Relaxed structures from a DFT study of the aqueous cleavage of the Si-O bond of Si(OH)2F-OSi(OH)3 (a cluster model of SiO2) by NH3; 3 further explicit waters

They can include metastable forms and fragments. Learned potentials proposed many of the starting structures.

The reactants' complex (1 F, 14 H, 1 N, 9 O and 2 Si atoms, singlet), relaxed in B3LYP-D4 in a continuum of water:
27
pbc="F F F"
O -0.2 0.225 1.756
Si 1.437 0.164 1.614
O 2.056 1.622 1.232
O 2.119 -0.222 3.046
O 1.823 -0.966 0.501
Si 1.332 -1.525 -0.971
O 0.686 -0.403 -1.875
O 0.41 -2.863 -0.732
F 2.681 -2.143 -1.625
N -1.972 -0.138 -1.45
O -1.669 -1.944 0.827
O -1.329 2.136 0.216
O 0.984 2.102 -1.213
H -0.671 0.955 1.27
H 1.791 1.954 0.336
H 2 -1.115 3.401
H -0.946 -0.253 -1.722
H -0.387 -2.704 -0.173
H -2.073 0.773 -0.972
H -2.587 -0.185 -2.266
H -2.21 -0.882 -0.775
H -2.136 -2.481 1.484
H -1.218 -1.225 1.329
H -1.633 2.973 0.598
H -0.545 2.352 -0.346
H 1.345 2.643 -1.93
H 0.913 1.152 -1.559

The products' complex (1 F, 14 H, 1 N, 9 O and 2 Si atoms, singlet), relaxed in B3LYP-D4 in a continuum of water:
27
pbc="F F F"
O -2.294 -0.177 0.75
Si -2.373 1.412 0.369
O -1.81 2.339 1.592
O -3.938 1.881 0.231
O -1.6 1.701 -1.043
Si 0.984 -2.03 -0.728
O 1.582 -3.44 -0.074
O -0.663 -1.724 -0.711
F 0.925 -2.67 -2.309
N 1.052 -1.302 1.069
O 2.035 -0.802 -1.181
O 1.117 1.764 -0.935
O 0.821 1.728 1.764
H -1.69 -0.754 0.218
H -0.848 2.21 1.791
H -4.534 1.339 -0.306
H 1.708 -4.157 -0.712
H -1.126 -1.965 -1.527
H 1.51 0.869 -1.081
H 0.407 -1.793 1.696
H 0.834 -0.299 1.153
H -0.609 1.72 -1.054
H 2.343 -0.87 -2.098
H 1.987 -1.421 1.47
H 1.604 2.375 -1.507
H 1.477 2.162 2.329
H 1.097 1.906 0.833

An intermediate (1 F, 14 H, 1 N, 9 O and 2 Si atoms, singlet), relaxed in B3LYP-D4 in a continuum of water:
27
pbc="F F F"
O 0.691 -1.755 -1.678
Si 0.678 -0.12 -1.93
O 1.74 0.318 -3.099
O -0.748 0.398 -2.5
O 1.095 0.461 -0.486
Si 0.836 1.556 0.727
O -0.67 1.589 1.465
O 2.138 2.395 1.341
F 0.416 2.819 -0.341
N 1.296 0.151 2
O -2.967 -0.405 -1.275
O -2.156 -0.776 1.281
O 0.051 -2.404 0.945
H 0.444 -2.339 -2.411
H 2.684 0.167 -2.945
H -1.59 0.113 -2.042
H 2.271 3.267 0.942
H -1.677 0.068 1.435
H 1.106 0.413 2.972
H 2.293 -0.076 1.948
H 0.792 -0.727 1.808
H -3.648 0.284 -1.265
H -1.268 2.259 1.1
H -2.722 -0.545 -0.32
H -1.432 -1.439 1.19
H 0.056 -3.352 1.143
H 0.294 -2.321 -0.005

An intermediate (1 F, 14 H, 1 N, 9 O and 2 Si atoms, singlet), relaxed in B3LYP-D4 in a continuum of water:
27
pbc="F F F"
O -0.266 2.929 0.431
Si -1.099 1.591 0.908
O -0.875 1.248 2.491
O -2.715 1.9 0.838
O -0.655 0.363 -0.04
Si 0.6 -0.018 -1.14
O 0.972 1.627 -1.565
O 1.783 -0.193 0.124
F 1.672 -0.693 -2.286
N -0.749 -0.026 -2.561
O 0.033 -1.886 -0.897
O -0.546 -2.615 1.551
O 1.037 -0.664 2.597
H 0.319 2.69 -0.335
H -0.154 0.596 2.679
H -3.052 2.32 0.033
H 1.911 1.776 -1.745
H 2.624 -0.562 -0.178
H -0.216 -2.156 0.046
H -1.458 -0.752 -2.428
H -0.338 -0.173 -3.487
H 1.433 -0.495 1.689
H 0.688 -2.529 -1.214
H -1.241 0.871 -2.591
H -0.011 -1.976 2.084
H 1.775 -0.744 3.219
H -1.47 -2.431 1.779

An intermediate (1 F, 14 H, 1 N, 9 O and 2 Si atoms, singlet), relaxed in B3LYP-D4 in a continuum of water:
27
pbc="F F F"
O -1.361 -2.791 -0.202
Si 0.198 -2.371 -0.409
O 1.224 -3.442 0.262
O 0.677 -2.304 -1.97
O 0.345 -0.87 0.298
Si -0.852 0.645 -0.172
O -1.003 -0.01 -1.768
O -2.212 -0.329 0.355
F -0.619 1.204 1.411
N -2.026 2.146 -0.55
O 0.539 1.561 -0.648
O 2.525 2.203 1.005
O 2.393 -0.374 1.739
H -1.902 -1.987 0.042
H 1.034 -3.786 1.148
H 0.269 -1.535 -2.413
H -1.871 -0.393 -1.956
H -2.399 -0.234 1.299
H 1.797 2.021 0.345
H -2.067 2.807 0.233
H -1.711 2.678 -1.367
H 2.19 -0.447 2.684
H 0.802 1.399 -1.564
H -2.988 1.849 -0.736
H 3.304 2.428 0.476
H 1.161 -0.663 0.89
H 2.553 0.595 1.569

An intermediate (1 F, 14 H, 1 N, 9 O and 2 Si atoms, singlet), relaxed in B3LYP-D4 in a continuum of water:
27
pbc="F F F"
O -3.117 0.049 0.523
Si -2.122 -0.465 -0.572
O -2.456 -1.91 -1.292
O -1.757 0.535 -1.842
O -0.584 -0.621 0.147
Si 0.117 0.007 1.785
O 1.074 1.108 1.038
O -1.359 0.332 2.394
F 0.747 -1.488 1.986
N 0.918 0.494 3.473
O 2.327 0.036 -2.689
O 1.146 -1.877 -1.21
O 0.615 1.838 -1.555
H -2.143 0.247 1.753
H -2.867 -2.594 -0.741
H -2.449 0.77 -2.478
H 0.904 1.341 0.093
H 1.938 0.399 3.465
H 0.716 1.469 3.718
H 1.785 0.785 -2.341
H 0.572 -0.08 4.249
H 1.62 -1.224 -1.796
H 3.233 0.22 -2.398
H 0.725 -2.513 -1.81
H 0.119 -1.141 -0.417
H -0.287 1.49 -1.753
H 0.586 2.791 -1.732
